Relaxed structures: Fd-3m Co3O4(110) on P4mm BaTiO3(110)

1 cell of Co3O4(110) on 2 of BaTiO3(110), with [1-10] along [1-10]; the film is strained by +0.7% and −0.9% in the plane and +0.1% along its normal. The learned potential PET-MAD placed the film on the substrate, for up to three pairs of terminations. DFT then relaxed up to 6 Å on each side of the interface, with the rest of the substrate held and the rest of the film rigid, and the same atoms of each slab alone.

The interface (Ba14Co48O106Ti14), relaxed in r2SCAN+rVV10:
182
Lattice="0 5.6231 0 -8.0758 0 0 0 0 56" pbc="T T F"
O -6.103 1.396 6.738
O -2.065 1.396 6.738
Ba -4.04 5.618 7.759
Ba -0.002 5.618 7.759
O -4.111 2.929 7.921
O -0.073 2.929 7.921
Ti -6.017 2.592 8.002
Ti -1.979 2.592 8.002
O -6.12 4.353 9.245
O -2.082 4.353 9.245
O -6.091 1.456 9.408
O -2.053 1.456 9.408
Ti -5.972 5.542 10.714
Ti -1.935 5.542 10.714
O -4.129 5.612 10.712
O -0.091 5.612 10.712
Ba -8.06 2.79 10.758
Ba -4.022 2.79 10.758
O -6.101 1.406 12.14
O -2.063 1.406 12.14
O -6.101 4.217 12.14
O -2.063 4.217 12.14
Ba -8.063 0 13.546
Ba -4.025 0 13.546
Ti -5.989 2.812 13.546
O -4.123 2.812 13.546
Ti -1.951 2.812 13.546
O -0.085 2.812 13.546
O -6.101 1.406 14.952
O -2.063 1.406 14.952
O -6.101 4.217 14.952
O -2.063 4.217 14.952
Ti -5.989 0 16.358
O -4.123 0 16.358
Ti -1.951 0 16.358
O -0.085 0 16.358
Ba -8.063 2.812 16.358
Ba -4.025 2.812 16.358
O -6.101 1.406 17.763
O -2.063 1.406 17.763
O -6.101 4.217 17.763
O -2.063 4.217 17.763
Ba -8.063 0 19.169
Ba -4.025 0 19.169
Ti -5.989 2.812 19.169
O -4.123 2.812 19.169
Ti -1.951 2.812 19.169
O -0.085 2.812 19.169
O -6.103 1.43 20.541
O -2.069 1.409 20.593
O -6.099 4.234 20.562
O -2.066 4.213 20.602
Ti -1.987 0.001 21.94
O -4.078 0.005 21.972
O -0.134 0.011 21.98
Ba -8.039 2.839 21.975
Ba -4.066 2.814 21.975
Ti -5.936 5.607 22.019
O -6.064 1.435 23.308
O -2.07 1.4 23.427
O -6.077 4.292 23.359
O -2.074 4.207 23.483
Ba -0.018 0.186 24.645
Ti -2.148 2.782 24.729
Ti -6.033 2.748 24.842
O -4.035 2.807 24.767
O 0 2.844 24.753
Ba -4.073 0.021 25.06
O -6.157 1.374 26.027
O -6.106 4.074 26.219
O -1.969 1.242 26.295
Co -7.991 3.829 26.379
O -1.868 3.91 26.377
Co -6.992 1.116 27.711
Co -2.014 2.514 27.71
O -0.062 5.185 27.724
Co -1.986 5.359 27.674
Co -4.97 3.904 27.761
O -3.871 5.407 27.775
O -3.869 2.455 27.854
O -0.116 2.567 27.863
O -2.107 1.104 28.957
O -1.87 3.955 28.977
Co -4.007 1.108 29.098
Co -8.05 3.918 29.152
O -5.901 1.105 29.272
O -6.141 3.914 29.282
Co -0.992 1.114 30.533
Co -2.99 3.921 30.533
O -4.114 2.365 30.552
Co -6.019 2.513 30.551
O -7.929 2.659 30.568
O -7.924 5.198 30.556
Co -6.018 5.328 30.551
O -4.116 5.468 30.552
O -5.918 1.111 31.821
O -6.126 3.922 31.821
Co -4.003 1.111 31.968
Co -8.041 3.922 31.968
O -2.088 1.111 32.114
O -1.881 3.922 32.114
Co -7.032 1.111 33.388
O -3.899 2.372 33.388
Co -1.984 2.517 33.388
O -0.07 2.661 33.388
Co -5.013 3.922 33.388
O -0.07 5.183 33.388
Co -1.984 5.328 33.388
O -3.899 5.473 33.388
O -2.088 1.111 34.662
O -1.881 3.922 34.662
Co -4.003 1.111 34.808
Co -8.041 3.922 34.808
O -5.918 1.111 34.955
O -6.126 3.922 34.955
Co -0.975 1.111 36.229
O -4.107 2.372 36.229
Co -6.022 2.517 36.229
O -7.937 2.661 36.229
Co -2.994 3.922 36.229
O -7.937 5.183 36.229
Co -6.022 5.328 36.229
O -4.107 5.473 36.229
O -5.918 1.111 37.503
O -6.126 3.922 37.503
Co -4.003 1.111 37.649
Co -8.041 3.922 37.649
O -2.088 1.111 37.795
O -1.881 3.922 37.795
Co -7.032 1.111 39.069
O -3.899 2.372 39.069
Co -1.984 2.517 39.069
O -0.07 2.661 39.069
Co -5.013 3.922 39.069
O -0.07 5.183 39.069
Co -1.984 5.328 39.069
O -3.899 5.473 39.069
O -2.088 1.111 40.343
O -1.881 3.922 40.343
Co -4.003 1.111 40.49
Co -8.041 3.922 40.49
O -5.918 1.111 40.636
O -6.126 3.922 40.636
Co -0.975 1.111 41.91
O -4.107 2.372 41.91
Co -6.022 2.517 41.91
O -7.937 2.661 41.91
Co -2.994 3.922 41.91
O -7.937 5.183 41.91
Co -6.022 5.328 41.91
O -4.107 5.473 41.91
O -5.918 1.111 43.184
O -6.126 3.922 43.184
Co -4.003 1.111 43.33
Co -8.041 3.922 43.33
O -2.088 1.111 43.477
O -1.881 3.922 43.477
Co -7.032 1.111 44.751
O -3.899 2.372 44.751
Co -1.984 2.517 44.751
O -0.07 2.661 44.751
Co -5.013 3.922 44.751
O -0.07 5.183 44.751
Co -1.984 5.328 44.751
O -3.899 5.473 44.751
O -2.088 1.111 46.025
O -1.881 3.922 46.025
Co -4.003 1.111 46.171
Co -8.041 3.922 46.171
O -5.918 1.111 46.317
O -6.126 3.922 46.317
Co -0.975 1.111 47.591
O -4.107 2.372 47.591
Co -6.022 2.517 47.591
O -7.937 2.661 47.591
Co -2.994 3.922 47.591
O -7.937 5.183 47.591
Co -6.022 5.328 47.591
O -4.107 5.473 47.591
O -5.918 1.111 48.865
Co -4.003 1.111 49.012
O -2.088 1.111 49.158
